Relaxed structures from a DFT study of these cases:
- off-center Cu on Zr's site in ZrSi2 (Cmcm)
- Cu on Si's site in ZrSi2 (Cmcm)

They can include metastable forms and reference structures, such as a clean host or a free molecule. Learned potentials proposed many of the starting structures, and made any amorphous part.

A periodic cell (CuSi144Zr71), relaxed in r2SCAN:
216
Lattice="-11.0661 0 10.9963 -11.0661 0 -10.9963 0 -14.8708 10.9963" pbc="T T T"
Si -12.912 -0.731 -8.277
Si -9.225 -0.769 -8.248
Si -9.226 -3.713 -6.416
Zr -11.072 -1.573 -6.422
Si -11.074 -8.212 -4.578
Zr -12.913 -5.864 -4.582
Zr -9.227 -5.862 -4.582
Si -11.069 -3.723 -4.586
Si -7.38 -3.722 -4.581
Si -16.597 -0.766 -4.587
Si -12.913 -0.766 -4.587
Si -9.225 -0.77 -4.589
Si -5.548 -0.729 -4.561
Si -12.911 -3.716 -2.751
Si -9.221 -3.712 -2.752
Zr -14.755 -1.576 -2.751
Zr -11.069 -1.577 -2.75
Si -11.07 -6.675 -2.749
Si -5.538 -3.714 -2.748
Zr -7.387 -1.583 -2.743
Zr -11.072 -13.303 -0.922
Si -12.914 -11.168 -0.898
Si -9.232 -11.16 -0.917
Si -14.755 -8.202 -0.907
Si -11.064 -8.209 -0.918
Si -7.38 -8.202 -0.916
Zr -16.598 -5.863 -0.917
Zr -12.911 -5.863 -0.917
Zr -9.224 -5.865 -0.917
Zr -5.534 -5.864 -0.917
Si -14.755 -3.724 -0.917
Si -11.065 -3.724 -0.917
Si -7.38 -3.727 -0.92
Si -20.287 -0.775 -0.919
Si -16.599 -0.768 -0.917
Si -12.911 -0.768 -0.917
Si -9.223 -0.775 -0.919
Si -5.508 -0.733 -0.936
Si -1.87 -0.733 -0.936
Si -11.063 -11.15 0.914
Si -7.378 -11.149 0.916
Zr -12.901 -8.993 0.926
Zr -9.22 -9.009 0.919
Si -14.755 -6.659 0.921
Si -11.063 -6.665 0.918
Si -7.378 -6.667 0.917
Si -16.6 -3.714 0.916
Si -12.909 -3.714 0.916
Si -9.215 -3.71 0.917
Si -5.536 -3.715 0.91
Zr -18.444 -1.577 0.914
Zr -14.755 -1.577 0.917
Zr -11.066 -1.577 0.914
Zr -7.378 -1.578 0.902
Zr -3.689 -1.586 0.92
Si -14.755 -10.987 1.101
Zr -11.08 -13.298 2.735
Zr -7.383 -13.298 2.742
Si -9.226 -11.159 2.749
Si -7.377 -8.203 2.749
Si -3.689 -8.203 2.747
Zr -5.533 -5.863 2.75
Zr -1.844 -5.863 2.75
Si -7.375 -3.721 2.744
Si -3.689 -3.72 2.733
Si -16.6 -0.773 2.749
Si -12.909 -0.773 2.749
Si -9.218 -0.769 2.748
Si -5.531 -0.731 2.719
Zr -14.755 -13.272 2.75
Si -16.621 -11.144 2.779
Si -12.889 -11.144 2.779
Si -18.451 -8.197 2.756
Si -14.755 -8.188 2.759
Si -11.059 -8.197 2.756
Zr -20.291 -5.86 2.75
Zr -16.602 -5.856 2.753
Zr -12.908 -5.856 2.753
Zr -9.219 -5.86 2.75
Si -18.446 -3.722 2.751
Si -14.755 -3.719 2.755
Si -11.063 -3.722 2.751
Si -12.913 -14.104 4.576
Si -9.225 -14.094 4.578
Si -7.372 -11.154 4.59
Si -18.453 -11.148 4.59
Si -14.755 -11.135 4.603
Si -11.056 -11.148 4.59
Si -3.689 -11.145 4.588
Zr -16.604 -9.001 4.592
Zr -12.906 -9.001 4.592
Zr -9.218 -9.013 4.586
Zr -5.534 -9.011 4.58
Si -18.448 -6.662 4.585
Si -14.755 -6.654 4.588
Si -11.062 -6.662 4.585
Si -7.375 -6.672 4.585
Si -3.689 -6.677 4.586
Si -16.599 -3.709 4.585
Si -12.911 -3.709 4.585
Si -9.218 -3.713 4.581
Si -5.529 -3.712 4.577
Si -1.848 -3.712 4.577
Zr -18.446 -1.576 4.582
Zr -14.755 -1.568 4.591
Zr -11.064 -1.576 4.582
Zr -7.372 -1.573 4.574
Zr -3.689 -1.568 4.57
Zr -18.443 -13.297 6.415
Zr -14.755 -13.293 6.414
Zr -11.066 -13.297 6.415
Zr -7.371 -13.31 6.419
Zr -3.689 -13.301 6.392
Si -16.602 -11.154 6.421
Si -12.908 -11.154 6.421
Si -9.212 -11.163 6.42
Si -5.531 -11.167 6.41
Si -18.448 -8.2 6.417
Si -14.755 -8.196 6.418
Si -11.062 -8.2 6.417
Si -7.369 -8.212 6.419
Si -3.689 -8.225 6.42
Zr -16.603 -5.86 6.416
Zr -12.907 -5.86 6.416
Zr -9.217 -5.862 6.415
Zr -5.53 -5.864 6.414
Si -14.755 -3.718 6.425
Si -11.063 -3.722 6.415
Si -7.374 -3.723 6.41
Si -3.689 -3.722 6.409
Si -9.218 -0.77 6.407
Si -12.896 -0.729 6.436
Si -16.598 -14.104 8.245
Si -12.912 -14.104 8.245
Si -9.215 -14.112 8.245
Si -18.445 -11.149 8.249
Si -11.064 -11.149 8.249
Zr -20.288 -9.012 8.247
Zr -16.6 -9.008 8.25
Zr -12.909 -9.008 8.25
Zr -9.222 -9.012 8.247
Si -18.447 -6.666 8.248
Si -14.755 -6.662 8.248
Si -11.062 -6.666 8.248
Si -7.373 -6.675 8.247
Si -3.689 -6.68 8.246
Si -12.906 -3.714 8.248
Si -9.223 -3.712 8.244
Si -5.532 -3.716 8.246
Zr -14.755 -1.582 8.226
Zr -7.375 -1.577 8.246
Si -5.425 -14.046 8.295
Si -7.373 -11.159 8.257
Si -3.689 -11.249 8.315
Si -0.004 -11.159 8.257
Si -14.755 -11.147 8.25
Zr -5.523 -9.041 8.26
Zr -1.855 -9.041 8.26
Zr -11.056 -1.583 8.253
Zr -18.448 -13.297 10.078
Zr -14.755 -13.297 10.081
Zr -11.061 -13.297 10.078
Zr -7.372 -13.303 10.074
Si -16.601 -11.158 10.08
Si -12.908 -11.158 10.08
Si -9.211 -11.16 10.079
Si -5.53 -11.168 10.098
Si -14.755 -8.2 10.081
Si -11.064 -8.202 10.081
Si -7.379 -8.209 10.079
Zr -12.909 -5.864 10.079
Zr -9.219 -5.865 10.079
Si -14.755 -3.724 10.075
Si -11.063 -3.727 10.077
Si -7.378 -3.724 10.079
Cu -3.689 -12.724 10.679
Si -20.297 -14.108 11.909
Si -16.599 -14.105 11.914
Si -12.91 -14.105 11.914
Si -9.213 -14.108 11.909
Si -5.454 -14.063 11.854
Si -1.924 -14.063 11.854
Si -7.38 -11.15 11.91
Si -14.755 -11.149 11.915
Si -11.065 -11.149 11.912
Zr -16.6 -9.011 11.912
Zr -12.91 -9.011 11.912
Zr -9.223 -9.009 11.915
Zr -5.543 -8.993 11.923
Si -14.755 -6.664 11.913
Si -11.065 -6.667 11.913
Si -7.38 -6.665 11.914
Si -12.907 -3.715 11.906
Si -9.228 -3.71 11.913
Zr -11.065 -1.578 11.899
Zr -14.755 -13.296 13.749
Zr -11.061 -13.298 13.738
Zr -7.363 -13.298 13.731
Si -16.602 -11.158 13.743
Si -12.907 -11.158 13.743
Si -9.217 -11.159 13.745
Si -11.067 -8.203 13.746
Si -11.069 -3.721 13.741
Si -16.608 -14.113 15.573
Si -12.902 -14.113 15.573
Si -9.219 -14.094 15.575
Si -5.531 -14.104 15.573
Si -11.072 -11.154 15.586
Zr -12.91 -9.011 15.576
Zr -9.225 -9.013 15.582
Si -11.069 -6.672 15.581
Zr -11.072 -13.31 17.415
Si -12.912 -11.167 17.407
Si -9.232 -11.163 17.417
Si -9.228 -14.112 19.241
Si -13.018 -14.046 19.291

A periodic cell (CuSi143Zr72), relaxed in r2SCAN:
216
Lattice="-11.0661 0 10.9963 -11.0661 0 -10.9963 0 -14.8708 10.9963" pbc="T T T"
Si -9.224 -0.768 -8.25
Si -12.91 -0.762 -8.238
Si -12.91 -3.715 -6.413
Si -9.221 -3.713 -6.414
Zr -11.066 -1.575 -6.415
Si -11.067 -8.216 -4.582
Zr -12.91 -5.865 -4.58
Zr -9.223 -5.862 -4.581
Si -11.066 -3.724 -4.582
Si -7.376 -3.722 -4.58
Si -16.599 -0.767 -4.581
Si -12.91 -0.768 -4.579
Si -9.222 -0.767 -4.581
Si -5.531 -0.764 -4.588
Si -11.067 -6.679 -2.749
Si -12.91 -3.716 -2.749
Si -9.22 -3.713 -2.749
Si -5.527 -3.708 -2.749
Zr -14.754 -1.576 -2.749
Zr -11.067 -1.576 -2.749
Zr -7.377 -1.572 -2.749
Si -1.844 -0.653 -0.965
Zr -11.049 -13.297 -0.886
Si -9.229 -11.163 -0.915
Si -14.753 -8.216 -0.916
Si -11.067 -8.216 -0.916
Si -7.379 -8.204 -0.916
Zr -16.598 -5.862 -0.917
Zr -12.91 -5.865 -0.918
Zr -9.223 -5.862 -0.917
Zr -5.534 -5.861 -0.915
Si -14.755 -3.724 -0.916
Si -11.066 -3.724 -0.916
Si -7.376 -3.722 -0.919
Si -20.29 -0.764 -0.91
Si -16.599 -0.767 -0.917
Si -12.91 -0.768 -0.919
Si -9.222 -0.767 -0.917
Si -5.531 -0.764 -0.91
Si -14.754 -11.15 0.916
Si -11.067 -11.15 0.916
Si -7.379 -11.148 0.915
Zr -12.91 -9.009 0.921
Zr -9.221 -9.008 0.918
Si -14.755 -6.673 0.915
Si -11.066 -6.673 0.915
Si -7.377 -6.667 0.916
Si -16.599 -3.713 0.916
Si -12.91 -3.715 0.915
Si -9.221 -3.713 0.916
Si -5.528 -3.711 0.916
Si -1.844 -3.711 0.914
Zr -18.443 -1.575 0.918
Zr -14.754 -1.575 0.916
Zr -11.066 -1.575 0.916
Zr -7.378 -1.575 0.918
Zr -3.678 -1.567 0.911
Zr -7.377 -13.294 2.749
Si -18.443 -8.202 2.749
Si -7.377 -8.202 2.749
Si -3.689 -8.203 2.747
Zr -16.599 -5.86 2.748
Zr -12.91 -5.861 2.746
Zr -9.222 -5.86 2.748
Si -18.443 -3.723 2.749
Si -7.377 -3.723 2.749
Si -3.687 -3.72 2.746
Si -12.91 -0.762 2.74
Si -5.53 -0.768 2.746
Zr -14.754 -13.294 2.758
Zr -11.067 -13.294 2.758
Si -12.91 -11.156 2.753
Si -9.222 -11.156 2.751
Si -14.755 -8.203 2.751
Si -11.066 -8.203 2.751
Zr -20.288 -5.86 2.75
Zr -5.533 -5.86 2.75
Zr -1.844 -5.861 2.752
Si -14.753 -3.72 2.753
Si -11.068 -3.72 2.753
Si -16.596 -0.768 2.752
Si -9.224 -0.768 2.752
Si -12.91 -14.103 4.59
Si -9.219 -14.104 4.584
Si -18.445 -11.148 4.584
Si -14.755 -11.146 4.584
Si -11.066 -11.146 4.584
Si -7.376 -11.148 4.584
Si -3.688 -11.15 4.582
Zr -16.6 -9.009 4.584
Zr -12.91 -9.008 4.585
Zr -9.221 -9.009 4.584
Zr -5.534 -9.008 4.58
Si -18.443 -6.667 4.582
Si -14.755 -6.664 4.581
Si -11.066 -6.664 4.581
Si -7.377 -6.667 4.582
Si -3.689 -6.673 4.584
Si -16.594 -3.711 4.582
Si -12.91 -3.711 4.585
Si -9.226 -3.711 4.582
Si -5.533 -3.713 4.582
Zr -18.444 -1.575 4.58
Zr -14.744 -1.567 4.587
Zr -11.077 -1.567 4.587
Zr -7.377 -1.575 4.58
Zr -3.688 -1.575 4.582
Zr -18.447 -13.299 6.418
Zr -14.756 -13.296 6.415
Zr -11.065 -13.296 6.415
Zr -7.374 -13.299 6.418
Zr -3.706 -13.297 6.384
Si -16.602 -11.158 6.416
Si -12.91 -11.156 6.416
Si -9.218 -11.158 6.416
Si -5.526 -11.163 6.414
Si -18.445 -8.204 6.415
Si -14.756 -8.198 6.415
Si -11.065 -8.198 6.415
Si -7.376 -8.204 6.415
Si -3.687 -8.216 6.415
Zr -16.6 -5.861 6.413
Zr -12.91 -5.863 6.413
Zr -9.221 -5.861 6.413
Zr -5.532 -5.862 6.415
Si -14.752 -3.718 6.416
Si -11.069 -3.718 6.416
Si -7.378 -3.722 6.417
Si -3.688 -3.724 6.414
Si -9.224 -0.764 6.409
Si -12.91 -0.653 6.463
Si -16.6 -14.106 8.247
Si -12.91 -14.103 8.247
Si -9.22 -14.106 8.247
Si -5.504 -14.108 8.247
Si -3.674 -11.184 8.247
Si -18.447 -11.149 8.247
Si -14.755 -11.146 8.247
Si -11.066 -11.146 8.247
Si -7.374 -11.149 8.247
Zr -20.286 -9.012 8.247
Zr -16.599 -9.009 8.247
Zr -12.91 -9.007 8.247
Zr -9.222 -9.009 8.247
Zr -5.534 -9.012 8.247
Zr -1.844 -9.023 8.247
Si -18.445 -6.669 8.247
Si -14.756 -6.66 8.247
Si -11.065 -6.66 8.247
Si -7.376 -6.669 8.247
Si -3.688 -6.679 8.247
Si -12.91 -3.709 8.247
Si -9.227 -3.708 8.247
Si -5.535 -3.713 8.247
Zr -14.771 -1.589 8.247
Zr -11.05 -1.589 8.247
Zr -7.378 -1.572 8.247
Zr -18.447 -13.299 10.077
Zr -14.756 -13.296 10.079
Zr -11.065 -13.296 10.079
Zr -7.374 -13.299 10.077
Zr -3.706 -13.297 10.111
Si -16.602 -11.158 10.078
Si -12.91 -11.156 10.078
Si -9.218 -11.158 10.078
Si -5.526 -11.163 10.081
Si -1.844 -11.181 10.077
Si -14.756 -8.198 10.079
Si -11.065 -8.198 10.079
Si -7.376 -8.204 10.08
Zr -12.91 -5.863 10.082
Zr -9.221 -5.861 10.082
Si -14.752 -3.718 10.079
Si -11.069 -3.718 10.079
Si -7.378 -3.722 10.078
Si -20.287 -14.094 11.918
Si -16.602 -14.104 11.911
Si -12.91 -14.103 11.905
Si -9.219 -14.104 11.911
Si -5.534 -14.094 11.918
Si -1.844 -14.111 11.922
Si -14.755 -11.146 11.911
Si -11.066 -11.146 11.911
Si -7.376 -11.148 11.911
Zr -16.6 -9.009 11.911
Zr -12.91 -9.008 11.909
Zr -9.221 -9.009 11.911
Zr -5.534 -9.008 11.915
Si -14.755 -6.664 11.913
Si -11.066 -6.664 11.913
Si -7.377 -6.667 11.913
Si -9.226 -3.711 11.912
Zr -11.077 -1.567 11.907
Zr -14.754 -13.294 13.736
Zr -11.067 -13.294 13.736
Zr -7.377 -13.294 13.745
Si -16.599 -11.156 13.743
Si -12.91 -11.156 13.742
Si -9.222 -11.156 13.743
Si -5.533 -11.156 13.748
Si -11.066 -8.203 13.744
Si -11.068 -3.72 13.742
Si -16.6 -14.094 15.573
Si -12.91 -14.111 15.569
Si -9.221 -14.094 15.573
Si -5.536 -14.104 15.58
Si -11.067 -11.15 15.578
Zr -12.91 -9.009 15.574
Zr -9.221 -9.008 15.576
Si -11.066 -6.673 15.58
Zr -11.049 -13.297 17.38
Si -12.91 -11.181 17.414
Si -9.229 -11.163 17.41
Cu -12.91 -14.116 19.244
Si -9.251 -14.108 19.244
Si -11.081 -11.184 19.244

A periodic cell (CuSi143Zr72), relaxed in r2SCAN:
216
Lattice="-11.0661 0 10.9963 -11.0661 0 -10.9963 0 -14.8708 10.9963" pbc="T T T"
Si -12.91 -0.736 -8.266
Si -9.22 -0.767 -8.247
Si -12.91 -3.715 -6.413
Si -9.223 -3.713 -6.414
Zr -11.07 -1.573 -6.419
Si -11.059 -8.203 -4.59
Zr -12.91 -5.867 -4.577
Zr -9.223 -5.863 -4.579
Si -11.068 -3.725 -4.583
Si -16.597 -0.77 -4.583
Si -12.91 -0.768 -4.583
Si -9.224 -0.77 -4.583
Si -5.535 -0.767 -4.582
Si -11.123 -11.147 -2.688
Si -11.063 -6.698 -2.734
Si -16.597 -3.717 -2.748
Si -12.91 -3.721 -2.747
Si -9.224 -3.717 -2.748
Si -5.531 -3.71 -2.749
Zr -14.753 -1.578 -2.75
Zr -11.068 -1.578 -2.75
Zr -7.381 -1.576 -2.749
Zr -11.018 -13.332 -0.916
Si -14.724 -8.293 -0.916
Si -11.096 -8.293 -0.916
Si -7.377 -8.203 -0.916
Zr -16.603 -5.861 -0.916
Zr -12.91 -5.873 -0.916
Zr -9.218 -5.861 -0.916
Zr -5.531 -5.859 -0.916
Si -14.753 -3.727 -0.916
Si -11.068 -3.727 -0.916
Si -7.38 -3.724 -0.916
Si -3.689 -3.717 -0.916
Si -20.287 -0.757 -0.916
Si -16.597 -0.769 -0.916
Si -12.91 -0.77 -0.916
Si -9.224 -0.769 -0.916
Si -5.534 -0.757 -0.916
Si -1.844 -0.728 -0.916
Si -11.123 -11.147 0.856
Si -7.379 -11.148 0.916
Zr -9.215 -9.008 0.918
Si -14.757 -6.698 0.902
Si -11.063 -6.698 0.902
Si -7.377 -6.669 0.917
Si -20.289 -3.71 0.917
Si -16.597 -3.717 0.915
Si -12.91 -3.721 0.914
Si -9.224 -3.717 0.915
Si -5.531 -3.71 0.917
Si -1.844 -3.708 0.917
Zr -18.44 -1.576 0.917
Zr -14.753 -1.578 0.917
Zr -11.068 -1.578 0.917
Zr -7.381 -1.576 0.917
Zr -3.687 -1.57 0.915
Zr -12.91 -8.972 0.966
Si -12.91 -11.154 2.744
Si -9.244 -11.156 2.726
Si -18.444 -8.202 2.75
Si -7.377 -8.202 2.75
Si -3.69 -8.201 2.749
Zr -20.289 -5.859 2.748
Zr -16.598 -5.863 2.746
Zr -12.91 -5.867 2.744
Zr -9.223 -5.863 2.746
Zr -5.532 -5.859 2.748
Zr -1.844 -5.859 2.748
Si -18.443 -3.724 2.748
Si -7.378 -3.724 2.748
Si -3.688 -3.718 2.745
Si -5.535 -0.767 2.75
Zr -14.759 -13.295 2.754
Zr -11.062 -13.295 2.754
Zr -7.374 -13.296 2.751
Si -5.534 -11.158 2.75
Si -14.762 -8.203 2.758
Si -11.059 -8.203 2.758
Si -14.753 -3.725 2.75
Si -11.068 -3.725 2.75
Si -16.597 -0.77 2.75
Si -12.91 -0.768 2.75
Si -9.224 -0.77 2.751
Si -12.91 -14.101 4.581
Si -9.222 -14.104 4.582
Si -18.443 -11.148 4.582
Si -14.755 -11.148 4.581
Si -11.066 -11.148 4.581
Si -7.377 -11.148 4.582
Si -3.689 -11.148 4.583
Zr -16.601 -9.009 4.584
Zr -12.91 -9.009 4.588
Zr -9.22 -9.009 4.584
Zr -5.535 -9.009 4.579
Si -18.443 -6.665 4.582
Si -14.755 -6.664 4.583
Si -11.065 -6.664 4.583
Si -7.377 -6.665 4.582
Si -3.689 -6.664 4.58
Si -16.597 -3.713 4.582
Si -12.91 -3.715 4.581
Si -9.223 -3.713 4.582
Si -5.531 -3.713 4.582
Zr -18.443 -1.578 4.582
Zr -14.751 -1.573 4.586
Zr -11.07 -1.573 4.586
Zr -7.377 -1.578 4.582
Zr -3.684 -1.573 4.577
Zr -18.44 -13.296 6.413
Zr -14.755 -13.296 6.415
Zr -11.066 -13.296 6.415
Zr -7.381 -13.296 6.413
Zr -3.693 -13.295 6.409
Si -16.6 -11.158 6.413
Si -12.91 -11.158 6.417
Si -9.221 -11.158 6.413
Si -5.511 -11.156 6.438
Si -1.844 -11.154 6.42
Si -18.443 -8.202 6.414
Si -14.756 -8.201 6.415
Si -11.065 -8.201 6.415
Si -7.378 -8.202 6.414
Si -3.696 -8.203 6.406
Zr -16.598 -5.859 6.415
Zr -12.91 -5.859 6.416
Zr -9.223 -5.859 6.415
Zr -5.532 -5.863 6.417
Si -18.444 -3.724 6.415
Si -14.754 -3.718 6.419
Si -11.067 -3.718 6.419
Si -7.377 -3.724 6.415
Si -3.687 -3.725 6.413
Si -9.22 -0.767 6.414
Si -12.91 -0.736 6.433
Si -16.596 -14.106 8.246
Si -12.91 -14.106 8.247
Si -9.224 -14.106 8.246
Si -5.543 -14.101 8.241
Si -18.445 -11.148 8.247
Si -14.754 -11.148 8.248
Si -11.067 -11.148 8.248
Si -7.376 -11.148 8.247
Zr -20.281 -9.008 8.246
Zr -16.597 -9.009 8.247
Zr -12.91 -9.009 8.248
Zr -9.223 -9.009 8.247
Zr -5.54 -9.008 8.246
Zr -1.844 -8.972 8.198
Si -18.443 -6.669 8.247
Si -14.754 -6.665 8.248
Si -11.067 -6.665 8.248
Si -7.377 -6.669 8.247
Si -12.91 -3.708 8.247
Si -9.223 -3.71 8.247
Zr -14.754 -1.57 8.248
Zr -11.067 -1.57 8.248
Zr -7.374 -1.576 8.247
Si -3.632 -11.147 8.308
Si -3.691 -6.698 8.262
Zr -18.434 -13.296 10.08
Zr -14.754 -13.297 10.08
Zr -11.067 -13.297 10.08
Zr -7.386 -13.296 10.08
Zr -3.736 -13.332 10.08
Si -20.292 -11.163 10.08
Si -16.597 -11.157 10.08
Si -12.91 -11.157 10.08
Si -9.224 -11.157 10.08
Si -5.528 -11.163 10.08
Cu -1.844 -11.164 10.08
Si -14.754 -8.2 10.08
Si -11.067 -8.2 10.08
Si -7.377 -8.203 10.08
Zr -12.91 -5.857 10.08
Zr -9.224 -5.859 10.08
Si -11.066 -3.717 10.08
Si -7.375 -3.724 10.08
Si -20.278 -14.101 11.919
Si -16.596 -14.106 11.914
Si -12.91 -14.106 11.913
Si -9.224 -14.106 11.914
Si -5.543 -14.101 11.919
Si -1.844 -14.018 11.892
Si -14.754 -11.148 11.911
Si -11.067 -11.148 11.911
Si -7.376 -11.148 11.913
Si -3.632 -11.147 11.852
Zr -16.597 -9.009 11.913
Zr -12.91 -9.009 11.912
Zr -9.223 -9.009 11.913
Zr -5.54 -9.008 11.914
Si -14.754 -6.665 11.912
Si -11.067 -6.665 11.912
Si -7.377 -6.669 11.913
Zr -11.067 -1.57 11.912
Zr -14.755 -13.296 13.744
Zr -11.066 -13.296 13.744
Zr -7.381 -13.296 13.747
Si -12.91 -11.158 13.743
Si -9.221 -11.158 13.747
Si -5.511 -11.156 13.722
Si -11.065 -8.201 13.745
Si -11.067 -3.718 13.741
Si -16.599 -14.104 15.578
Si -12.91 -14.101 15.579
Si -9.222 -14.104 15.578
Si -5.533 -14.104 15.578
Si -11.066 -11.148 15.579
Zr -12.91 -9.009 15.572
Zr -9.22 -9.009 15.576
Si -11.065 -6.664 15.577
Zr -11.062 -13.295 17.406
Si -9.244 -11.156 17.434
Si -9.212 -14.101 19.237
Si -12.91 -14.018 19.264
